Relaxed structures: I4mm BaSrTi2O6(100) [perovskite (110)] on Fm-3m Ba2MgWO6(110)

1 cell of BaSrTi2O6(100) on 1 of Ba2MgWO6(110), with [010] along [1-10]; the film is strained by +2.4% and +1.9% in the plane and −0.6% along its normal. The learned potential PET-MAD placed the film on the substrate, for up to three pairs of terminations. DFT then relaxed up to 6 Å on each side of the interface, with the rest of the substrate held and the rest of the film rigid, and the same atoms of each slab alone.

The interface (21 Ba, 7 Mg, 84 O, 7 Sr, 14 Ti and 7 W atoms), relaxed in r2SCAN+rVV10:
140
Lattice="5.7104 0 0 0 8.0757 0 0 0 53.76" pbc="T T F"
O 1.409 4.038 7.14
O 4.299 4.038 7.14
W 5.709 4.04 8.243
O 5.707 2.029 8.389
Ba 2.855 2.199 8.424
Ba 2.856 5.879 8.427
O 5.709 6.047 8.386
Mg 5.709 0.002 8.716
O 1.367 4.038 9.796
O 4.342 4.039 9.795
O 1.541 8.074 9.865
O 4.168 8.073 9.865
Ba 0.001 2.101 11.236
Ba 0 5.977 11.238
W 2.856 0.001 11.296
O 2.855 1.92 11.277
Mg 2.855 4.038 11.253
O 2.853 6.156 11.279
O 1.49 0 12.634
O 4.22 0 12.634
O 1.365 4.038 12.759
O 4.346 4.038 12.759
Mg 0 0 14.124
Ba 2.855 2.019 14.124
O 0 2.108 14.124
W 0 4.038 14.124
O 0 5.968 14.124
Ba 2.855 6.057 14.124
O 1.365 4.038 15.489
O 4.346 4.038 15.489
O 1.49 0 15.615
O 4.22 0 15.615
W 2.855 0 16.98
O 2.855 1.93 16.98
Ba 0 2.019 16.98
Mg 2.855 4.038 16.98
Ba 0 6.057 16.98
O 2.855 6.146 16.98
O 1.49 0 18.344
O 4.22 0 18.344
O 1.365 4.038 18.47
O 4.346 4.038 18.47
Mg 0 0 19.835
Ba 2.855 2.019 19.835
O 0 2.108 19.835
W 0 4.038 19.835
O 0 5.968 19.835
Ba 2.855 6.057 19.835
O 1.365 4.038 21.2
O 4.346 4.038 21.2
O 1.517 8.068 21.329
O 4.252 8.066 21.381
W 2.861 0.015 22.701
O 2.86 1.924 22.675
Ba 5.709 2.028 22.701
Mg 2.859 4.03 22.71
Ba 5.696 6.031 22.698
O 2.831 6.156 22.722
O 1.468 0.061 24.047
O 4.439 3.97 24.013
O 4.149 8.064 24.163
O 1.434 4.005 24.315
O 0.042 5.979 25.447
Ba 2.668 6.102 25.513
Mg 0.092 8.054 25.468
Ba 2.734 2.082 25.63
O 5.542 2.062 25.568
W 5.585 4.018 25.555
O 4.085 4.369 26.492
O 0.926 3.844 27.183
O 1.323 7.802 27.22
O 3.357 2.844 28.031
Ba 4.689 5.342 28.819
Ti 1.918 3.33 28.852
O 1.902 5.631 28.985
Ti 1.708 7.473 29.002
O 1.445 1.571 29.142
Sr 4.78 1.463 29.184
O 3.3 7.706 30.034
O 0.285 7.46 30.24
O 0.122 3.603 30.306
O 3.043 3.569 30.488
Ba 1.73 1.486 31.717
O 4.573 1.54 31.729
Ti 4.577 3.432 31.684
Sr 1.712 5.366 31.665
O 4.462 5.622 31.684
Ti 4.577 7.436 31.702
O 0.197 7.569 33.041
O 3.064 7.569 33.015
O 3.1 3.539 33.143
O 0.261 3.58 33.06
O 1.666 1.564 34.429
Ba 4.564 5.479 34.445
O 1.666 5.6 34.424
Sr 4.585 1.405 34.453
Ti 1.752 3.404 34.462
Ti 1.753 7.439 34.462
O 0.231 3.532 35.82
O 3.061 3.55 35.802
O 0.216 7.591 35.805
O 3.073 7.572 35.79
Ba 1.709 1.441 37.216
O 4.521 1.562 37.195
Ti 4.608 3.401 37.233
Sr 1.73 5.443 37.224
O 4.521 5.602 37.2
Ti 4.608 7.441 37.233
O 0.218 3.535 38.561
O 3.071 3.553 38.576
O 0.206 7.588 38.573
O 3.086 7.57 38.59
Sr 4.585 1.405 39.995
O 1.666 1.564 39.971
Ti 1.752 3.404 40.004
Ba 4.564 5.479 39.986
O 1.666 5.6 39.966
Ti 1.753 7.439 40.004
O 3.061 3.55 41.344
O 0.216 7.591 41.347
O 3.073 7.572 41.332
O 0.231 3.532 41.361
Ba 1.667 1.447 42.712
O 4.505 1.564 42.731
Ti 4.51 3.417 42.748
Sr 1.724 5.442 42.745
O 4.557 5.587 42.761
Ti 4.627 7.429 42.767
O 2.986 7.5 43.947
O 0.358 3.544 43.972
O 3.292 3.535 44.253
O 0.044 7.623 44.266
Ti 1.4 3.421 45.45
Ti 1.967 7.508 45.438
O 1.717 1.52 45.454
Sr 4.487 1.48 45.452
O 1.655 5.569 45.499
Ba 4.556 5.503 45.663
O 0.097 3.393 46.608
O 3.272 7.637 46.587

The strained slab of I4mm BaSrTi2O6(100) [perovskite (110)] alone (7 Ba, 42 O, 7 Sr and 14 Ti atoms), relaxed in r2SCAN+rVV10:
70
Lattice="5.7104 0 0 0 8.0757 0 0 0 32" pbc="T T F"
O 3.332 3.395 6.642
O 0.165 7.648 6.637
Ba 4.571 5.527 7.559
O 1.732 5.552 7.715
O 1.676 1.531 7.77
Sr 4.619 1.469 7.755
Ti 2.009 3.448 7.769
Ti 1.463 7.517 7.793
O 0.066 3.528 8.94
O 3.368 7.622 8.903
O 2.996 3.561 9.278
O 0.427 7.483 9.28
Ti 4.647 3.42 10.448
O 4.511 5.588 10.446
Ba 1.723 1.46 10.498
O 4.565 1.558 10.472
Sr 1.701 5.456 10.483
Ti 4.525 7.434 10.468
O 0.284 3.573 11.781
O 3.065 7.554 11.798
O 3.109 3.534 11.914
O 0.188 7.595 11.909
Sr 4.589 1.404 13.234
O 1.67 1.563 13.21
Ti 1.756 3.402 13.243
Ba 4.568 5.478 13.226
O 1.67 5.599 13.205
Ti 1.757 7.437 13.243
O 0.235 3.531 14.601
O 3.065 3.549 14.583
O 0.22 7.59 14.586
O 3.077 7.571 14.571
Ba 1.713 1.44 15.996
O 4.525 1.561 15.976
Ti 4.612 3.4 16.014
Sr 1.734 5.442 16.005
O 4.525 5.601 15.981
Ti 4.612 7.44 16.014
O 0.222 3.533 17.342
O 3.075 3.552 17.357
O 0.209 7.587 17.354
O 3.09 7.569 17.372
O 1.67 5.599 18.747
Sr 4.589 1.404 18.776
O 1.67 1.563 18.752
Ti 1.756 3.402 18.785
Ba 4.568 5.478 18.767
Ti 1.757 7.437 18.785
O 0.235 3.531 20.142
O 3.065 3.549 20.125
O 0.22 7.59 20.128
O 3.077 7.571 20.113
Ba 1.671 1.445 21.493
O 4.509 1.563 21.512
Ti 4.514 3.415 21.529
Sr 1.727 5.441 21.526
O 4.561 5.586 21.542
Ti 4.631 7.428 21.548
O 2.99 7.499 22.728
O 0.362 3.543 22.753
O 3.296 3.534 23.034
O 0.048 7.622 23.047
O 1.721 1.518 24.235
Sr 4.49 1.479 24.232
Ti 1.404 3.42 24.231
Ti 1.971 7.506 24.219
O 1.659 5.568 24.28
Ba 4.56 5.502 24.444
O 0.101 3.391 25.389
O 3.276 7.636 25.367
